Relaxed crystal structures

MgIn2GeN4 (I-4), relaxed in r2SCAN:
{"group": "I-4", "cell": {"a": 4.763, "c": 9.534}, "sites": [["In", "2a", 0, 0, 0], ["Ge", "2b", 0, 0, 0.5], ["In", "2c", 0, 0.5, 0.25], ["Mg", "2d", 0, 0.5, 0.75], ["N", "8g", 0.2306, 0.2163, 0.3824]]}
